Relaxed structures: Pca21 HfO2(100) on P63mc CdS(11-20)

2 cells of HfO2(100) on 1 of CdS(11-20), with [01-1] along [0001]; the film is strained by +1.1% and −4.9% in the plane and +1.7% along its normal. The learned potential PET-MAD placed the film on the substrate, for up to three pairs of terminations. DFT then relaxed up to 6 Å on each side of the interface, with the rest of the substrate held and the rest of the film rigid, and the same atoms of each slab alone.

The strained slab of Pca21 HfO2(100) alone (28 Hf and 56 O atoms), relaxed in r2SCAN+rVV10:
84
Lattice="6.7608 0 0 0 7.1867 0 0 0 32" pbc="T T F"
O 0.511 1.264 6.943
O 0.001 4.883 7.038
O 2.769 3.517 7.213
O 4.514 0.016 7.341
Hf 6.576 6.745 7.734
Hf 0.627 3.084 7.814
Hf 3.601 5.294 8.035
Hf 3.684 1.833 8.199
O 5.451 2.689 8.489
O 2.081 6.34 8.52
O 1.843 2.038 9.237
O 5.116 5.668 9.322
O 0.094 0.23 9.598
O 3.545 3.811 9.565
O 0.479 4.118 9.759
O 3.827 0.825 9.963
Hf 1.888 0.152 10.484
Hf 5.368 3.741 10.488
Hf 2.024 3.525 10.902
Hf 5.37 7.129 10.921
O 2.554 5.61 11.321
O 5.938 2.013 11.373
O 2.094 1.679 11.913
O 5.501 5.263 11.916
O 3.774 3.51 12.163
O 0.392 7.096 12.15
O 4.252 0.19 12.668
O 0.872 3.784 12.668
Hf 0.305 1.758 13.161
Hf 3.685 5.351 13.161
Hf 3.576 1.913 13.519
Hf 0.196 5.507 13.519
O 5.476 2.537 14.071
O 2.096 6.131 14.071
O 1.776 1.986 14.604
O 5.157 5.579 14.604
O 0.085 0.19 14.754
O 3.465 3.783 14.754
O 3.785 0.741 15.287
O 0.405 4.335 15.287
Hf 1.885 0.117 15.839
Hf 5.266 3.71 15.839
Hf 1.994 3.555 16.198
Hf 5.374 7.148 16.198
O 5.94 1.988 16.69
O 2.56 5.581 16.69
O 2.085 1.696 17.235
O 5.465 5.289 17.235
O 3.775 3.492 17.431
O 0.395 7.085 17.431
O 4.252 0.19 17.977
O 0.872 3.784 17.977
Hf 0.305 1.758 18.47
Hf 3.685 5.351 18.47
Hf 3.576 1.913 18.827
Hf 0.196 5.507 18.827
O 5.476 2.537 19.38
O 2.096 6.131 19.38
O 1.788 1.994 19.869
O 5.168 5.587 19.869
O 0.104 0.194 20.143
O 3.485 3.788 20.143
O 3.771 0.683 20.568
O 0.391 4.277 20.568
Hf 1.91 0.124 21.188
Hf 5.29 3.717 21.188
Hf 1.987 3.588 21.514
Hf 5.368 7.181 21.514
O 5.727 1.974 22.119
O 2.346 5.568 22.119
O 2.046 1.759 22.429
O 5.427 5.352 22.429
O 3.707 3.592 22.97
O 0.326 7.185 22.97
O 4.019 0.122 23.238
O 0.639 3.716 23.238
Hf 0.34 1.852 23.922
Hf 3.721 5.446 23.922
Hf 3.648 1.876 24.058
Hf 0.267 5.469 24.058
O 5.419 1.972 24.943
O 2.038 5.565 24.943
O 1.977 1.801 25.072
O 5.357 5.395 25.072
